Relaxed structures from a DFT study of one Re atom on free-standing monolayer h-BN with a four-atom hole (one N and its three neighbours) whose 6 rim atoms are replaced by O

They can include metastable forms and reference structures, such as a clean host or a free molecule. Learned potentials proposed many of the starting structures, and made any amorphous part.

A slab (B33N29O6Re, net moment 1 μB), relaxed in r2SCAN+rVV10:
69
Lattice="14.9964 0 0 -7.4982 12.9873 0 0 0 14" pbc="T T F"
O -1.242 2.279 6.079
O 1.224 2.279 6.077
B 2.44 2.888 6.308
B 12.539 2.888 6.308
B 3.71 0.674 6.446
B 6.235 0.718 6.44
B 8.743 0.718 6.441
B 11.269 0.674 6.448
N 3.685 2.125 6.369
N 11.294 2.125 6.37
N 6.227 2.159 6.425
N 8.752 2.159 6.425
B 4.957 2.864 6.415
B 7.489 2.882 6.433
B 10.022 2.864 6.415
N 4.982 4.316 6.45
N 9.997 4.316 6.449
B -0.009 2.876 6.548
N 2.485 4.323 6.491
N 7.489 4.328 6.451
N 12.494 4.323 6.49
B 3.734 5.042 6.504
B 11.245 5.042 6.502
B 6.237 5.051 6.472
B 8.742 5.051 6.471
N 6.245 6.507 6.515
N 8.733 6.507 6.514
B 4.99 7.217 6.545
B 9.989 7.217 6.543
B 7.489 7.257 6.53
N -3.729 10.805 6.531
N -1.251 10.816 6.523
N 1.233 10.816 6.524
N 3.712 10.805 6.534
B -4.969 11.519 6.55
B -2.492 11.535 6.505
B -0.009 11.541 6.5
B 2.474 11.535 6.507
O -4.957 12.902 6.538
O 4.939 12.902 6.54
N -2.514 12.978 6.459
N -0.009 12.985 6.454
N 2.496 12.978 6.46
B -1.25 5.047 6.589
B 1.232 5.047 6.59
N -1.258 6.491 6.606
N 1.241 6.491 6.607
N 3.743 6.489 6.555
N 11.236 6.489 6.553
B -2.506 7.205 6.577
B -0.009 7.208 6.61
B 2.488 7.205 6.579
N -2.501 8.648 6.569
N 2.483 8.648 6.571
N -0.009 8.652 6.588
N 4.987 8.665 6.562
N 7.489 8.734 6.56
N 9.992 8.665 6.559
B -3.743 9.366 6.554
B -1.254 9.372 6.563
B 1.236 9.372 6.564
B 3.726 9.366 6.557
B 6.212 9.435 6.569
B 8.767 9.435 6.568
O -6.152 10.822 6.581
O 6.134 10.822 6.583
B 4.951 11.52 6.552
N -0.009 4.34 6.651
Re -0.001 1.073 7.923

A slab (B33N29O6Re, net moment 3 μB), relaxed in r2SCAN+rVV10:
69
Lattice="14.9964 0 0 -7.4982 12.9873 0 0 0 14" pbc="T T F"
Re 14.984 0.007 5.831
N 7.49 0.006 8.127
B 3.705 0.674 8.149
B 6.235 0.724 8.132
B 8.745 0.724 8.131
B 11.274 0.674 8.148
N 3.676 2.131 8.146
N 11.304 2.131 8.145
N 6.225 2.166 8.135
N 8.755 2.166 8.135
B 2.429 2.886 8.148
B 4.952 2.868 8.137
B 7.49 2.887 8.134
B 10.027 2.868 8.137
B 12.551 2.886 8.147
N -2.5 4.332 8.136
N 2.483 4.332 8.136
N 4.981 4.321 8.135
N 7.49 4.333 8.135
N 9.999 4.321 8.135
N -0.008 4.366 8.138
B -1.26 5.071 8.129
B 1.244 5.071 8.13
B 3.737 5.051 8.131
B 6.238 5.056 8.134
B 8.742 5.056 8.134
B 11.243 5.051 8.131
N -1.26 6.506 8.12
N 1.243 6.506 8.12
N 3.743 6.497 8.127
N 6.246 6.512 8.135
N 8.734 6.512 8.135
N 11.237 6.497 8.127
B -2.509 7.218 8.121
B -0.009 7.223 8.117
B 2.492 7.218 8.121
B 4.992 7.225 8.131
B 9.988 7.225 8.132
B 7.49 7.263 8.138
N -5.004 8.67 8.137
N -2.502 8.657 8.121
N -0.009 8.662 8.114
N 2.485 8.657 8.12
N 4.987 8.67 8.136
N 7.49 8.737 8.147
B -3.745 9.374 8.13
B -1.255 9.382 8.117
B 1.238 9.382 8.117
B 3.728 9.374 8.13
B 6.213 9.44 8.148
B 8.767 9.44 8.149
N -3.729 10.81 8.139
N -1.25 10.824 8.121
N 1.233 10.824 8.12
N 3.712 10.81 8.138
B -2.493 11.542 8.13
B -0.009 11.55 8.121
B 2.476 11.542 8.13
N -2.513 12.985 8.137
N 2.496 12.985 8.136
O -1.208 2.261 8.167
O 1.191 2.261 8.167
B -0.008 2.934 8.156
O -6.152 10.824 8.169
O 6.135 10.824 8.168
B -4.969 11.526 8.158
B 4.952 11.526 8.156
O -4.953 12.902 8.169
O 4.936 12.902 8.167

A slab (B33N29O6Re, net moment 3 μB), relaxed in r2SCAN+rVV10:
69
Lattice="14.9964 0 0 -7.4982 12.9873 0 0 0 14" pbc="T T F"
O -1.207 2.26 5.83
O 1.192 2.261 5.828
B -0.008 2.934 5.842
O -6.152 10.824 5.836
O 6.136 10.824 5.828
B -4.969 11.526 5.849
B 4.952 11.525 5.841
O -4.952 12.902 5.836
O 4.936 12.901 5.829
N 7.49 0.006 5.876
B 3.706 0.673 5.855
B 6.235 0.724 5.872
B 8.745 0.724 5.87
B 11.275 0.673 5.851
N 3.676 2.131 5.854
N 11.305 2.131 5.853
N 6.226 2.166 5.866
N 8.755 2.166 5.865
B 2.429 2.885 5.851
B 4.953 2.868 5.863
B 7.49 2.887 5.866
B 10.028 2.868 5.862
B 12.552 2.885 5.851
N -2.499 4.332 5.865
N 2.483 4.332 5.865
N 4.981 4.321 5.865
N 7.49 4.333 5.865
N 9.999 4.321 5.865
N -0.008 4.366 5.863
B -1.26 5.07 5.872
B 1.244 5.07 5.872
B 3.737 5.05 5.87
B 6.238 5.056 5.866
B 8.742 5.056 5.866
B 11.243 5.05 5.87
N -1.259 6.506 5.885
N 1.243 6.506 5.884
N 3.743 6.496 5.875
N 6.246 6.512 5.865
N 8.735 6.512 5.866
N 11.238 6.496 5.877
B -2.509 7.218 5.885
B -0.008 7.223 5.889
B 2.493 7.218 5.883
B 4.993 7.224 5.87
B 9.988 7.224 5.872
B 7.49 7.263 5.863
N -5.004 8.67 5.868
N -2.501 8.657 5.887
N -0.008 8.662 5.893
N 2.485 8.657 5.884
N 4.988 8.67 5.864
N 7.49 8.737 5.854
B -3.745 9.374 5.877
B -1.254 9.382 5.891
B 1.238 9.382 5.889
B 3.729 9.373 5.872
B 6.213 9.44 5.851
B 8.767 9.44 5.855
N -3.729 10.81 5.869
N -1.25 10.824 5.887
N 1.234 10.824 5.885
N 3.713 10.81 5.863
B -2.493 11.542 5.877
B -0.008 11.55 5.884
B 2.477 11.542 5.872
N -2.513 12.984 5.868
N 2.497 12.984 5.864
Re 14.945 0.029 8.172
